Relaxed structures: Fm-3m NaI(110) on I-42d ZnSnSb2(110)

2 cells of NaI(110) on 1 of ZnSnSb2(110), with [1-12] along [1-11]; the film is strained by −1.1% and −1.5% in the plane and +1.1% along its normal. The learned potential PET-MAD placed the film on the substrate, for up to three pairs of terminations. DFT then relaxed up to 6 Å on each side of the interface, with the rest of the substrate held and the rest of the film rigid, and the same atoms of each slab alone.

The interface (16 I, 16 Na, 20 Sb, 10 Sn and 10 Zn atoms), relaxed in r2SCAN+rVV10:
72
Lattice="7.7172 0 0 -2.595 7.2678 0 0 0 51.84" pbc="T T F"
Sb -1.461 6.548 6.61
Sb 3.665 2.76 6.65
Zn 3.426 0.208 7.412
Sn 6.096 3.931 7.404
Sb 2.646 6.464 8.997
Zn -2.51 7.201 8.957
Sn 2.552 3.642 9.093
Sb -0.058 2.574 9.257
Sb -1.382 6.269 11.188
Sn 3.859 0 11.325
Zn -1.298 3.634 11.325
Sb 3.919 2.823 11.444
Sb 0.06 2.823 13.429
Sn 0 0 13.548
Zn 2.561 3.634 13.548
Sb 2.484 6.262 13.666
Sb 3.782 2.628 15.652
Zn 3.859 0 15.77
Sn -1.298 3.634 15.77
Sb -1.238 6.457 15.889
Sb 2.621 6.457 17.874
Zn 0 0 17.993
Sn 2.561 3.634 17.993
Sb -0.077 2.628 18.112
Sb -1.375 6.262 20.097
Sn 3.859 0 20.216
Zn -1.298 3.634 20.216
Sb 3.919 2.823 20.335
Sb 0.053 2.813 22.306
Zn 2.546 3.643 22.414
Sn 5.123 7.256 22.433
Sb 2.475 6.272 22.562
Sb 3.84 2.55 24.446
Sn -1.289 3.653 24.632
Zn 1.308 7.186 24.731
Sb -1.241 6.468 24.767
Sn 2.428 3.806 26.495
Zn 7.414 0.094 26.57
Sb -0.133 2.725 27.011
Sb 2.371 6.533 27.008
I 3.485 2.918 29.189
I -1.738 6.627 29.235
Na 0.765 4.905 29.37
Na 6.02 1.105 29.46
Na 2.081 1.151 31.518
Na 4.691 4.851 31.501
I -0.458 3.012 31.61
I 2.087 6.62 31.655
I 3.397 2.995 33.81
Na 5.976 1.187 33.887
Na 0.813 4.805 33.899
I -1.766 6.63 33.855
Na 2.114 1.178 36.151
I -0.464 2.995 36.151
Na 4.675 4.812 36.151
I 2.097 6.629 36.151
Na 5.972 1.178 38.432
I 3.394 2.995 38.432
Na 0.816 4.812 38.432
I -1.762 6.629 38.432
Na 2.114 1.178 40.714
I -0.464 2.995 40.714
Na 4.675 4.812 40.714
I 2.097 6.629 40.714
I 3.399 2.994 42.95
I -1.757 6.628 42.95
Na 5.98 1.178 43.087
Na 0.824 4.812 43.087
Na 2.123 1.176 45.048
Na 4.684 4.81 45.048
I -0.457 2.989 45.316
I 2.104 6.622 45.316

The strained slab of Fm-3m NaI(110) alone (16 I and 16 Na atoms), relaxed in r2SCAN+rVV10:
32
Lattice="7.7172 0 0 -2.595 7.2678 0 0 0 30.24" pbc="T T F"
I 3.398 2.986 7.101
I -1.758 6.62 7.101
Na 5.979 1.175 7.393
Na 0.822 4.809 7.393
Na 2.115 1.174 9.322
Na 4.676 4.808 9.322
I -0.463 2.994 9.492
I 2.098 6.628 9.492
Na 5.97 1.177 11.749
I 3.39 2.994 11.691
Na 0.814 4.811 11.749
I -1.766 6.628 11.691
Na 2.107 1.178 13.974
I -0.471 2.995 13.974
Na 4.668 4.812 13.974
I 2.09 6.628 13.974
Na 5.965 1.178 16.255
I 3.387 2.995 16.255
Na 0.809 4.812 16.255
I -1.769 6.628 16.255
Na 2.107 1.178 18.537
I -0.471 2.995 18.537
Na 4.668 4.812 18.537
I 2.09 6.628 18.537
I 3.393 2.994 20.773
I -1.764 6.627 20.773
Na 5.974 1.177 20.91
Na 0.817 4.811 20.91
Na 2.116 1.176 22.87
Na 4.677 4.81 22.87
I -0.464 2.988 23.139
I 2.098 6.622 23.139
